Relaxed structures from a DFT study of these cases:
- HfCl4 adsorbed on a full inhibitor layer of acetylacetone (enol) (bound by Hacac + OH* → C5H7O2* + H2O; 2.8 per nm²) on Cu2O(100) with 5.6 bridging OH per nm² (a model of copper's native oxide)
- the reaction [C5H7O2]* + HfCl4 → Cl* + [C5H7O2]HfCl3* at a full inhibitor layer of acetylacetone (enol) (bound by Hacac + OH* → C5H7O2* + H2O; 2.8 per nm²) on Cu2O(100) with 5.6 bridging OH per nm² (a model of copper's native oxide)
- the reaction HfCl4 → HfCl3* + Cl* at a full inhibitor layer of acetylacetone (enol) (bound by Hacac + OH* → C5H7O2* + H2O; 2.8 per nm²) on Cu2O(100) with 5.6 bridging OH per nm² (a model of copper's native oxide)
- the reaction O-H* + HfCl4 → O-HfCl3* + HCl at a full inhibitor layer of acetylacetone (enol) (bound by Hacac + OH* → C5H7O2* + H2O; 2.8 per nm²) on Cu2O(100) with 5.6 bridging OH per nm² (a model of copper's native oxide)
- HfCl4 adsorbed on a full inhibitor layer of acetylacetone (enol) (bound by Hacac + OH* → C5H7O2* + H2O; 2.8 per nm²), less one molecule per cell, on Cu2O(100) with 5.6 bridging OH per nm² (a model of copper's native oxide)
- the reaction [C5H7O2]* + HfCl4 → Cl* + [C5H7O2]HfCl3* at a full inhibitor layer of acetylacetone (enol) (bound by Hacac + OH* → C5H7O2* + H2O; 2.8 per nm²), less one molecule per cell, on Cu2O(100) with 5.6 bridging OH per nm² (a model of copper's native oxide)
- the reaction O-H* + HfCl4 → O-HfCl3* + HCl at a full inhibitor layer of acetylacetone (enol) (bound by Hacac + OH* → C5H7O2* + H2O; 2.8 per nm²), less one molecule per cell, on Cu2O(100) with 5.6 bridging OH per nm² (a model of copper's native oxide)

They can include metastable forms and reference structures, such as a clean host or a free molecule. Learned potentials proposed many of the starting structures, and made any amorphous part.

A slab (C20Cl4Cu64H40HfO44), relaxed in r2SCAN+rVV10 with the first 56 atoms held:
173
Lattice="11.9648 0 0 0 11.9648 0 0 0 30" pbc="T T F"
H 2.984 0.804 6.008
H 8.967 0.816 6.012
H 5.975 3.802 6.002
H 11.955 3.81 6.005
H 2.991 6.791 6.003
H 8.97 6.787 6
H 5.982 9.79 6.003
H 11.963 9.783 6.015
O 5.976 2.989 6.521
O 11.957 2.994 6.521
O 2.989 5.976 6.522
O 8.971 5.975 6.521
O 5.98 8.975 6.521
O 11.962 8.967 6.53
O 2.984 11.954 6.526
O 8.966 11.963 6.525
Cu 1.565 0.014 7.71
Cu 4.402 0.014 7.711
Cu 7.549 0.019 7.712
Cu 10.384 0.017 7.71
Cu 1.411 3.013 7.706
Cu 4.558 3.011 7.706
Cu 7.394 3.013 7.707
Cu 10.54 3.014 7.707
Cu 1.57 6.001 7.707
Cu 4.406 5.999 7.709
Cu 7.552 5.999 7.706
Cu 10.388 6.001 7.708
Cu 1.416 8.988 7.714
Cu 4.563 8.997 7.707
Cu 7.397 8.995 7.708
Cu 10.542 8.988 7.713
O 5.975 0.001 8.656
O 2.984 2.989 8.651
O 8.967 2.991 8.653
O 5.98 5.982 8.652
O 11.962 5.983 8.652
O 2.992 8.972 8.655
O 8.968 8.971 8.656
O 11.957 11.963 8.655
Cu 2.983 1.487 9.713
Cu 5.978 1.505 9.71
Cu 8.969 1.488 9.714
Cu 11.959 1.503 9.708
Cu 2.985 4.491 9.708
Cu 5.98 4.481 9.716
Cu 8.97 4.493 9.71
Cu 11.96 4.482 9.714
Cu 2.989 7.469 9.715
Cu 5.978 7.486 9.708
Cu 8.969 7.469 9.718
Cu 11.961 7.485 9.71
Cu 2.986 10.476 9.71
Cu 5.977 10.463 9.717
Cu 8.969 10.476 9.71
Cu 11.958 10.46 9.715
O 8.884 -0.001 10.794
O 6.028 2.996 10.788
O 11.914 2.991 10.791
O 2.955 5.975 10.798
O 8.988 5.975 10.803
O 0.046 8.968 10.778
O 5.939 8.968 10.78
O 3.101 11.962 10.79
Cu 7.487 8.936 11.749
Cu 4.505 2.952 11.821
Cu 4.444 8.942 11.832
Cu 10.501 8.92 11.809
Cu 1.571 11.927 11.799
Cu 10.398 11.963 11.826
Cu 1.442 2.966 11.853
Cu 7.516 2.978 11.881
Cu 10.48 2.984 11.947
Cu 1.515 5.94 11.945
Cu 10.487 5.946 11.889
Cu 4.44 6.003 11.881
Cu 7.472 5.984 11.863
Cu 1.532 8.961 11.851
Cu 4.588 11.938 11.902
Cu 7.452 11.947 11.969
O 8.973 8.935 12.812
O 0.011 11.917 12.767
O 2.976 2.932 12.851
O 5.952 6.058 12.921
O 8.98 2.949 12.996
O 0.007 5.905 12.99
O 2.997 8.935 12.956
O 5.997 11.869 13.038
Cu 0.111 1.503 13.742
Cu 3.147 4.553 13.714
Cu 6.083 7.743 13.705
Cu 9.232 10.494 13.747
Cu 3.07 1.361 13.808
Cu 5.967 1.53 13.825
Cu 5.98 4.431 13.781
Cu 8.978 7.392 13.801
Cu 0.067 10.378 13.767
Cu 8.941 4.573 13.868
Cu 2.93 7.323 13.902
Cu 0.078 7.523 13.866
Cu 3.012 10.546 13.86
Cu 9.034 1.387 14.029
Cu 11.887 4.365 14.048
O 5.997 3.008 14.959
O 8.966 6.025 15.029
O 0.139 8.995 14.991
Cl 6.332 9.407 15.038
O 0.139 2.791 15.103
O 3.106 5.85 15.106
O 9.295 11.791 15.095
O 3.095 11.957 15.061
H 6.892 2.975 15.356
H 9.858 5.994 15.435
H 1.017 9.015 15.411
Cu 4.304 8.907 15.462
H 3.97 11.934 15.476
O 8.514 2.442 15.898
O 11.448 5.396 15.965
H 5.539 6.534 16.055
H 11.682 0.44 16.198
H 2.438 3.497 16.172
O 2.627 8.512 16.214
H 4.167 3.772 16.257
C 0.044 2.53 16.379
C 2.981 5.536 16.358
H 7.246 6.339 16.391
H 8.657 9.5 16.418
H 10.388 9.804 16.358
C 9.178 11.558 16.374
H 1.389 0.885 16.467
C 3.206 4.096 16.674
C 0.359 1.124 16.762
H 6.152 5.002 16.761
C 6.242 6.087 16.767
C 9.449 10.154 16.801
C 8.459 1.893 17.028
C 11.319 4.824 17.078
C 2.314 7.793 17.227
C 8.831 0.557 17.303
C 11.662 3.473 17.33
C 2.613 6.43 17.363
H 3.167 3.895 17.744
H 0.225 0.947 17.827
H 0.538 8.734 17.849
H 9.689 5.877 17.934
H 9.481 10.065 17.887
Cl 4.769 10.836 17.942
H 6.805 2.741 18.034
H 8.269 3.734 18.088
C 6.04 6.66 18.112
C 7.894 2.712 18.16
C 10.724 5.638 18.198
O 5.81 7.937 18.174
H 8.758 0.224 18.329
H 11.578 3.118 18.348
H 2.411 5.986 18.329
H 11.255 6.589 18.276
C 1.516 8.496 18.281
H 1.992 9.445 18.533
H 8.113 2.292 19.141
H 6.281 4.807 19.133
H 10.736 5.124 19.158
H 1.375 7.898 19.179
C 6.132 5.869 19.256
Hf 5.557 9.343 19.619
Cl 7.486 10.448 20.336
C 6.111 6.402 20.543
O 5.969 7.656 20.768
Cl 3.684 9.627 21.012
H 6.385 4.487 21.489
C 6.265 5.537 21.747
H 7.125 5.877 22.327
H 5.387 5.663 22.383

A slab (C15Cl4Cu64H34HfO43), relaxed in r2SCAN+rVV10 with the first 56 atoms held:
161
Lattice="11.9648 0 0 0 11.9648 0 0 0 27.5" pbc="T T F"
H 2.984 0.804 6.008
H 8.967 0.816 6.012
H 5.975 3.802 6.002
H 11.955 3.81 6.005
H 2.991 6.791 6.003
H 8.97 6.787 6
H 5.982 9.79 6.003
H 11.963 9.783 6.015
O 5.976 2.989 6.521
O 11.957 2.994 6.521
O 2.989 5.976 6.522
O 8.971 5.975 6.521
O 5.98 8.975 6.521
O 11.962 8.967 6.53
O 2.984 11.954 6.526
O 8.966 11.963 6.525
Cu 1.565 0.014 7.71
Cu 4.402 0.014 7.711
Cu 7.549 0.019 7.711
Cu 10.384 0.017 7.71
Cu 1.411 3.013 7.706
Cu 4.558 3.011 7.706
Cu 7.394 3.013 7.707
Cu 10.54 3.014 7.707
Cu 1.57 6.001 7.706
Cu 4.406 5.999 7.708
Cu 7.552 5.999 7.706
Cu 10.388 6.001 7.708
Cu 1.416 8.988 7.714
Cu 4.563 8.997 7.706
Cu 7.397 8.995 7.708
Cu 10.542 8.988 7.713
O 5.975 0.001 8.656
O 2.984 2.989 8.651
O 8.967 2.991 8.653
O 5.98 5.982 8.652
O 11.962 5.983 8.652
O 2.992 8.972 8.655
O 8.968 8.971 8.656
O 11.957 11.963 8.655
Cu 2.983 1.487 9.713
Cu 5.978 1.505 9.71
Cu 8.969 1.488 9.714
Cu 11.959 1.503 9.708
Cu 2.985 4.491 9.708
Cu 5.98 4.481 9.716
Cu 8.97 4.493 9.71
Cu 11.96 4.482 9.714
Cu 2.989 7.469 9.715
Cu 5.978 7.486 9.708
Cu 8.969 7.469 9.718
Cu 11.961 7.485 9.71
Cu 2.986 10.476 9.71
Cu 5.977 10.463 9.717
Cu 8.969 10.476 9.71
Cu 11.958 10.46 9.715
O 5.955 2.991 10.79
O 11.93 2.989 10.797
O 2.953 5.978 10.786
O 8.986 5.98 10.788
O 0.036 8.967 10.787
O 5.995 8.97 10.783
O 3.019 11.962 10.789
O 8.958 11.963 10.799
Cu 4.447 2.945 11.848
Cu 7.457 5.951 11.81
Cu 1.545 8.982 11.837
Cu 10.505 8.983 11.849
Cu 1.52 11.957 11.847
Cu 7.494 0.024 11.91
Cu 10.449 0.026 11.874
Cu 7.442 2.934 11.875
Cu 1.43 2.965 11.903
Cu 10.472 2.954 11.925
Cu 1.5 5.896 11.904
Cu 10.48 5.916 11.864
Cu 4.439 5.981 11.852
Cu 4.544 8.996 11.903
Cu 7.484 9.036 11.851
Cu 4.501 11.963 11.881
O 2.95 2.942 12.928
O 8.939 2.878 12.934
O 11.963 5.824 12.948
O 5.956 5.988 12.869
O 3.027 9.012 12.926
O 8.996 9.081 12.897
O 0.014 11.962 12.895
O 5.99 0.002 12.963
Cu 8.92 7.463 13.747
Cu 5.87 4.434 13.849
Cu 8.838 4.51 13.772
Cu 3.178 4.557 13.786
Cu 0.166 7.439 13.794
Cu 6.078 7.567 13.796
Cu 0.139 10.362 13.794
Cu 2.982 1.395 13.922
Cu 0.084 1.558 13.872
Cu 5.793 1.581 13.881
Cu 3.026 7.443 13.874
Cu 6.055 10.379 13.877
Cu 2.976 10.564 13.906
Cu 9.35 10.561 13.919
Cu 9.151 1.428 14.074
Cu 11.795 4.371 14.1
O 8.787 6.01 14.838
O 0.342 8.897 14.907
O 5.721 3.027 15.021
O 3.113 5.979 15.034
O 6.36 8.942 15.076
O 2.884 11.955 15.11
O 0.06 2.865 15.223
H 7.322 8.922 15.235
O 9.561 11.913 15.181
H 9.628 5.979 15.346
H 6.581 2.976 15.493
H 11.609 8.845 15.572
H 3.663 11.89 15.693
O 8.221 2.35 15.835
O 11.156 5.463 15.932
H 2.207 3.779 16.08
H 0.433 0.621 16.297
C 2.699 5.839 16.254
O 3.661 8.611 16.252
C 11.94 2.692 16.517
C 9.652 11.829 16.491
H 10.008 9.741 16.587
H 11.465 10.751 16.621
H 3.771 4.133 16.795
C 2.723 4.45 16.774
Cl 5.808 6.344 16.818
C 2.596 8.242 16.906
H 1.712 10.141 16.893
C 0.57 1.423 17.024
C 8.373 1.944 17.012
C 2.226 6.909 17.019
C 10.438 10.663 16.985
Cl 5.407 11.215 16.964
H 1.654 1.557 17.113
C 10.955 4.922 17.054
Hf 5.554 8.741 17.144
C 9.123 0.784 17.359
C 11.407 3.621 17.387
C 1.855 9.325 17.607
H 9.158 5.843 17.704
Cl 7.894 8.871 17.73
H 7.458 3.714 17.797
H 2.293 4.37 17.769
H 1.549 6.658 17.826
H 0.17 1.137 17.994
H 0.898 8.983 17.996
C 7.693 2.699 18.117
C 10.182 5.71 18.07
H 10.439 10.598 18.071
H 10.602 6.715 18.16
H 9.245 0.574 18.414
H 6.756 2.184 18.354
H 11.318 3.312 18.42
H 2.464 9.715 18.427
H 8.293 2.715 19.027
H 10.147 5.234 19.048
Cl 4.756 8.636 19.366

A slab (C15Cl4Cu64H34HfO43), relaxed in r2SCAN+rVV10 with the first 56 atoms held:
161
Lattice="11.9648 0 0 0 11.9648 0 0 0 27.5" pbc="T T F"
H 2.984 0.804 6.008
H 8.967 0.816 6.012
H 5.975 3.802 6.002
H 11.955 3.81 6.005
H 2.991 6.791 6.003
H 8.97 6.787 6
H 5.982 9.79 6.003
H 11.963 9.783 6.015
O 5.976 2.989 6.521
O 11.957 2.994 6.521
O 2.989 5.976 6.522
O 8.971 5.975 6.521
O 5.98 8.975 6.521
O 11.962 8.967 6.53
O 2.984 11.954 6.526
O 8.966 11.963 6.525
Cu 1.565 0.014 7.71
Cu 4.402 0.014 7.711
Cu 7.549 0.019 7.711
Cu 10.384 0.017 7.71
Cu 1.411 3.013 7.706
Cu 4.558 3.011 7.706
Cu 7.394 3.013 7.707
Cu 10.54 3.014 7.707
Cu 1.57 6.001 7.706
Cu 4.406 5.999 7.708
Cu 7.552 5.999 7.706
Cu 10.388 6.001 7.708
Cu 1.416 8.988 7.714
Cu 4.563 8.997 7.706
Cu 7.397 8.995 7.708
Cu 10.542 8.988 7.713
O 5.975 0.001 8.656
O 2.984 2.989 8.651
O 8.967 2.991 8.653
O 5.98 5.982 8.652
O 11.962 5.983 8.652
O 2.992 8.972 8.655
O 8.968 8.971 8.656
O 11.957 11.963 8.655
Cu 2.983 1.487 9.713
Cu 5.978 1.505 9.71
Cu 8.969 1.488 9.714
Cu 11.959 1.503 9.708
Cu 2.985 4.491 9.708
Cu 5.98 4.481 9.716
Cu 8.97 4.493 9.71
Cu 11.96 4.482 9.714
Cu 2.989 7.469 9.715
Cu 5.978 7.486 9.708
Cu 8.969 7.469 9.718
Cu 11.961 7.485 9.71
Cu 2.986 10.476 9.71
Cu 5.977 10.463 9.717
Cu 8.969 10.476 9.71
Cu 11.958 10.46 9.715
O 2.928 0.001 10.79
O 0.004 2.995 10.787
O 6.027 2.992 10.792
O 2.892 5.975 10.79
O 8.959 5.975 10.791
O 0.044 8.971 10.777
O 6.022 8.966 10.79
O 8.968 11.96 10.796
Cu 4.514 2.955 11.839
Cu 7.427 5.98 11.811
Cu 1.534 9.002 11.847
Cu 4.44 11.915 11.844
Cu 7.452 11.907 11.841
Cu 1.459 0.041 11.906
Cu 10.411 0.025 11.935
Cu 7.53 2.897 11.862
Cu 10.532 2.946 11.914
Cu 1.468 2.989 11.884
Cu 1.448 6.01 11.935
Cu 4.363 6.011 11.885
Cu 10.403 5.98 11.927
Cu 4.524 8.991 11.858
Cu 7.521 8.973 11.865
Cu 10.539 8.989 11.858
O 9.035 2.817 12.943
O 2.997 2.978 12.883
O 5.914 5.99 12.867
O 3.022 9.012 12.9
O 9.051 8.972 12.909
O 5.948 11.853 12.887
O 11.92 0.145 12.979
O 11.899 6.013 12.987
Cu 8.849 4.478 13.717
Cu 3.069 1.417 13.847
Cu 6.006 1.48 13.835
Cu 5.976 4.382 13.756
Cu 2.98 4.543 13.829
Cu 8.857 7.368 13.777
Cu 8.741 1.246 13.874
Cu 2.983 7.443 13.904
Cu 5.93 7.533 13.871
Cu 0.017 7.622 13.878
Cu 6.01 10.315 13.931
Cu 0.074 10.511 13.869
Cu 8.807 10.521 13.861
Cu 3.05 10.569 13.901
Cu 0.049 1.672 13.993
Cu 11.822 4.456 13.962
O 6.054 2.973 14.933
H 7.452 5.929 14.938
O 8.431 5.906 14.912
O 0.128 9.074 15.006
O 3.121 0.043 15.061
O 2.962 5.934 15.065
O 6.002 8.882 15.115
O 8.314 11.835 15.082
O 0.011 3.074 15.245
H 1.021 9.054 15.4
H 4.019 0.054 15.473
H 6.872 3.005 15.461
H 6.816 8.818 15.64
O 2.763 8.661 15.731
O 5.686 0.059 15.888
H 10.592 0.454 16.21
O 10.932 5.654 16.156
H 1.872 1.472 16.262
H 4.788 4.19 16.26
C 3.475 5.863 16.281
C 0.553 3.156 16.427
H 3.095 3.778 16.395
H 10.368 10.685 16.432
C 8.581 11.838 16.385
Cl 8.89 3.293 16.572
C 3.848 4.493 16.728
C 3.409 8.316 16.757
C 10.009 11.669 16.756
C 11.955 5.551 16.947
H 0.998 7.366 16.864
Cl 9.011 8.181 16.879
C 6.199 0.265 17.007
C 1.153 1.908 16.966
Hf 9.012 5.733 17.028
H 0.363 1.161 17.087
C 3.69 6.963 17.079
C 0.642 4.338 17.161
C 7.587 0.063 17.303
H 4.922 9.658 17.321
Cl 6.683 5.746 17.503
C 0.444 6.796 17.617
H 3.287 10.276 17.585
C 3.918 9.391 17.668
H 4.288 0.752 17.844
H 3.972 4.436 17.809
H 10.174 11.778 17.827
H 1.627 2.072 17.931
H 11.562 7.411 17.916
H 1.306 4.309 18.013
H 4.172 6.773 18.027
C 5.34 0.793 18.125
H 7.887 0.145 18.339
H 5.62 1.833 18.318
H 1.104 6.6 18.458
H 3.992 9.059 18.703
H 5.504 0.239 19.051
Cl 9.79 5.519 19.249

A slab (C15Cl4Cu64H34HfO43), relaxed in r2SCAN+rVV10 with the first 56 atoms held:
161
Lattice="11.9648 0 0 0 11.9648 0 0 0 27.5" pbc="T T F"
H 2.984 0.804 6.008
H 8.967 0.816 6.012
H 5.975 3.802 6.002
H 11.955 3.81 6.005
H 2.991 6.791 6.003
H 8.97 6.787 6
H 5.982 9.79 6.003
H 11.963 9.783 6.015
O 5.976 2.989 6.521
O 11.957 2.994 6.521
O 2.989 5.976 6.522
O 8.971 5.975 6.521
O 5.98 8.975 6.521
O 11.962 8.967 6.53
O 2.984 11.954 6.526
O 8.966 11.963 6.525
Cu 1.565 0.014 7.71
Cu 4.402 0.014 7.711
Cu 7.549 0.019 7.711
Cu 10.384 0.017 7.71
Cu 1.411 3.013 7.706
Cu 4.558 3.011 7.706
Cu 7.394 3.013 7.707
Cu 10.54 3.014 7.707
Cu 1.57 6.001 7.706
Cu 4.406 5.999 7.708
Cu 7.552 5.999 7.706
Cu 10.388 6.001 7.708
Cu 1.416 8.988 7.714
Cu 4.563 8.997 7.706
Cu 7.397 8.995 7.708
Cu 10.542 8.988 7.713
O 5.975 0.001 8.656
O 2.984 2.989 8.651
O 8.967 2.991 8.653
O 5.98 5.982 8.652
O 11.962 5.983 8.652
O 2.992 8.972 8.655
O 8.968 8.971 8.656
O 11.957 11.963 8.655
Cu 2.983 1.487 9.713
Cu 5.978 1.505 9.71
Cu 8.969 1.488 9.714
Cu 11.959 1.503 9.708
Cu 2.985 4.491 9.708
Cu 5.98 4.481 9.716
Cu 8.97 4.493 9.71
Cu 11.96 4.482 9.714
Cu 2.989 7.469 9.715
Cu 5.978 7.486 9.708
Cu 8.969 7.469 9.718
Cu 11.961 7.485 9.71
Cu 2.986 10.476 9.71
Cu 5.977 10.463 9.717
Cu 8.969 10.476 9.71
Cu 11.958 10.46 9.715
O 5.948 2.991 10.79
O 11.93 2.989 10.798
O 2.944 5.979 10.786
O 8.996 5.98 10.788
O 0.04 8.967 10.785
O 5.999 8.97 10.784
O 3.031 11.962 10.789
O 8.953 11.963 10.799
Cu 7.464 5.949 11.804
Cu 4.432 5.981 11.849
Cu 1.55 8.992 11.832
Cu 7.49 9.026 11.85
Cu 10.509 8.98 11.844
Cu 1.528 11.962 11.844
Cu 7.497 0.022 11.922
Cu 10.446 0.034 11.871
Cu 4.441 2.949 11.851
Cu 7.438 2.941 11.871
Cu 1.429 2.964 11.905
Cu 10.471 2.957 11.925
Cu 1.498 5.894 11.911
Cu 10.486 5.913 11.87
Cu 4.548 8.997 11.903
Cu 4.51 11.958 11.885
O 0.017 0.012 12.885
O 8.934 2.89 12.929
O 2.947 2.951 12.934
O 5.956 5.981 12.855
O 3.029 9.026 12.922
O 9.002 9.069 12.893
O -0.001 5.815 12.959
O 5.994 11.955 12.976
Cu 5.86 4.43 13.84
Cu 8.84 4.517 13.778
Cu 3.178 4.569 13.79
Cu 0.162 7.437 13.791
Cu 8.923 7.457 13.752
Cu 6.079 7.554 13.792
Cu 0.133 10.376 13.782
Cu 2.984 1.401 13.924
Cu 0.095 1.566 13.872
Cu 5.792 1.576 13.882
Cu 3.033 7.453 13.863
Cu 6.092 10.363 13.879
Cu 2.976 10.576 13.905
Cu 9.331 10.566 13.901
Cu 9.117 1.432 14.065
Cu 11.779 4.365 14.114
O 8.781 6.012 14.852
O 0.329 8.907 14.89
O 5.705 3.027 15.016
O 3.112 5.997 15.035
O 6.381 8.923 15.077
O 2.891 11.963 15.116
O 0.054 2.859 15.236
H 7.343 8.88 15.235
O 9.522 11.915 15.17
H 9.619 5.98 15.364
H 6.562 2.98 15.493
H 11.597 8.856 15.555
H 3.676 11.897 15.691
O 8.202 2.356 15.832
O 11.15 5.457 15.944
H 2.234 3.799 16.084
O 3.673 8.635 16.234
H 0.438 0.617 16.304
C 2.687 5.872 16.253
C 11.932 2.685 16.528
C 9.626 11.832 16.479
H 9.974 9.741 16.568
H 11.434 10.747 16.596
C 2.701 4.49 16.792
Cl 5.797 6.349 16.83
H 1.702 10.173 16.832
H 3.754 4.195 16.875
C 2.6 8.282 16.884
Cl 5.451 11.226 16.936
C 0.561 1.416 17.036
C 8.362 1.952 17.009
C 2.219 6.953 17.005
C 10.409 10.661 16.966
H 1.644 1.556 17.14
C 10.957 4.918 17.068
Hf 5.562 8.748 17.143
C 9.111 0.79 17.352
C 11.398 3.614 17.399
C 1.862 9.379 17.567
H 9.182 5.868 17.741
H 7.442 3.721 17.789
H 2.224 4.418 17.765
H 1.537 6.714 17.812
Cl 7.888 8.851 17.77
H 0.151 1.124 18.001
H 0.912 9.041 17.978
C 7.698 2.714 18.118
C 10.208 5.718 18.094
H 10.415 10.593 18.052
H 10.646 6.715 18.179
H 9.241 0.581 18.405
H 6.774 2.189 18.386
H 11.311 3.305 18.432
H 2.48 9.798 18.365
H 8.318 2.752 19.014
H 10.178 5.242 19.073
Cl 4.722 8.648 19.351

A slab (C15Cl4Cu64H34HfO43), relaxed in r2SCAN+rVV10 with the first 56 atoms held:
161
Lattice="11.9648 0 0 0 11.9648 0 0 0 27.5" pbc="T T F"
H 2.984 0.804 6.008
H 8.967 0.816 6.012
H 5.975 3.802 6.002
H 11.955 3.81 6.005
H 2.991 6.791 6.003
H 8.97 6.787 6
H 5.982 9.79 6.003
H 11.963 9.783 6.015
O 5.976 2.989 6.521
O 11.957 2.994 6.521
O 2.989 5.976 6.522
O 8.971 5.975 6.521
O 5.98 8.975 6.521
O 11.962 8.967 6.53
O 2.984 11.954 6.526
O 8.966 11.963 6.525
Cu 1.565 0.014 7.71
Cu 4.402 0.014 7.711
Cu 7.549 0.019 7.711
Cu 10.384 0.017 7.71
Cu 1.411 3.013 7.706
Cu 4.558 3.011 7.706
Cu 7.394 3.013 7.707
Cu 10.54 3.014 7.707
Cu 1.57 6.001 7.706
Cu 4.406 5.999 7.708
Cu 7.552 5.999 7.706
Cu 10.388 6.001 7.708
Cu 1.416 8.988 7.714
Cu 4.563 8.997 7.706
Cu 7.397 8.995 7.708
Cu 10.542 8.988 7.713
O 5.975 0.001 8.656
O 2.984 2.989 8.651
O 8.967 2.991 8.653
O 5.98 5.982 8.652
O 11.962 5.983 8.652
O 2.992 8.972 8.655
O 8.968 8.971 8.656
O 11.957 11.963 8.655
Cu 2.983 1.487 9.713
Cu 5.978 1.505 9.71
Cu 8.969 1.488 9.714
Cu 11.959 1.503 9.708
Cu 2.985 4.491 9.708
Cu 5.98 4.481 9.716
Cu 8.97 4.493 9.71
Cu 11.96 4.482 9.714
Cu 2.989 7.469 9.715
Cu 5.978 7.486 9.708
Cu 8.969 7.469 9.718
Cu 11.961 7.485 9.71
Cu 2.986 10.476 9.71
Cu 5.977 10.463 9.717
Cu 8.969 10.476 9.71
Cu 11.958 10.46 9.715
O 5.964 2.991 10.791
O 11.923 2.989 10.798
O 2.941 5.978 10.787
O 8.991 5.979 10.788
O 0.047 8.966 10.785
O 5.992 8.97 10.785
O 3.034 11.962 10.789
O 8.946 11.963 10.799
Cu 4.45 2.948 11.842
Cu 4.432 5.988 11.848
Cu 7.459 5.954 11.804
Cu 1.554 8.991 11.837
Cu 10.511 8.982 11.838
Cu 1.528 11.962 11.838
Cu 7.492 0.019 11.925
Cu 10.444 0.029 11.863
Cu 7.45 2.933 11.876
Cu 1.43 2.964 11.896
Cu 10.466 2.951 11.929
Cu 1.492 5.896 11.913
Cu 10.483 5.918 11.868
Cu 4.542 8.998 11.906
Cu 7.485 9.03 11.852
Cu 4.512 11.954 11.887
O 0.014 0.005 12.874
O 2.951 2.95 12.919
O 8.939 2.876 12.946
O 5.954 5.999 12.859
O 3.028 9.021 12.934
O 9.004 9.08 12.885
O 11.957 5.821 12.962
O 5.992 11.946 12.984
Cu 8.919 7.465 13.743
Cu 5.85 4.445 13.838
Cu 8.837 4.513 13.778
Cu 3.178 4.564 13.783
Cu 0.157 7.443 13.796
Cu 6.106 7.567 13.8
Cu 0.124 10.375 13.781
Cu 2.976 1.404 13.917
Cu 0.086 1.565 13.851
Cu 5.768 1.574 13.876
Cu 2.996 7.441 13.864
Cu 6.092 10.366 13.906
Cu 2.96 10.574 13.912
Cu 9.34 10.571 13.902
Cu 9.122 1.415 14.083
Cu 11.753 4.371 14.113
O 8.771 6.017 14.84
O 0.309 8.911 14.898
O 5.69 3.033 15.002
O 3.087 5.984 15.032
O 2.874 0.003 15.112
O 6.381 8.923 15.102
O 0.042 2.855 15.219
O 9.557 11.904 15.188
H 7.34 8.891 15.28
H 9.6 5.985 15.365
H 6.546 2.977 15.479
H 11.567 8.862 15.553
H 3.659 11.9 15.688
O 8.18 2.329 15.833
O 11.128 5.439 15.961
H 2.154 3.794 16.081
C 2.659 5.852 16.248
O 3.641 8.619 16.249
H 0.368 0.584 16.262
C 11.904 2.657 16.507
C 9.603 11.805 16.5
H 9.947 9.712 16.587
H 11.405 10.719 16.669
H 3.714 4.143 16.81
C 2.667 4.466 16.775
Cl 5.753 6.338 16.84
H 1.663 10.147 16.848
C 2.566 8.259 16.891
Cl 5.415 11.214 16.939
C 0.521 1.376 16.996
C 8.305 1.911 17.009
C 2.183 6.93 17.001
C 10.369 10.63 17.005
H 1.607 1.496 17.076
C 10.917 4.879 17.071
Hf 5.528 8.735 17.154
C 9.049 0.75 17.363
C 11.366 3.573 17.388
C 1.824 9.35 17.579
H 9.107 5.765 17.731
H 7.341 3.661 17.779
H 2.227 4.395 17.767
H 1.492 6.687 17.799
Cl 7.851 8.831 17.806
H 0.125 1.084 17.967
H 0.874 9.008 17.985
C 7.6 2.654 18.105
C 10.134 5.648 18.095
H 10.338 10.554 18.089
H 10.535 6.658 18.194
H 6.676 2.117 18.345
H 9.14 0.526 18.417
H 11.266 3.246 18.415
H 2.44 9.764 18.381
H 8.198 2.691 19.017
H 10.107 5.161 19.068
Cl 4.692 8.666 19.365
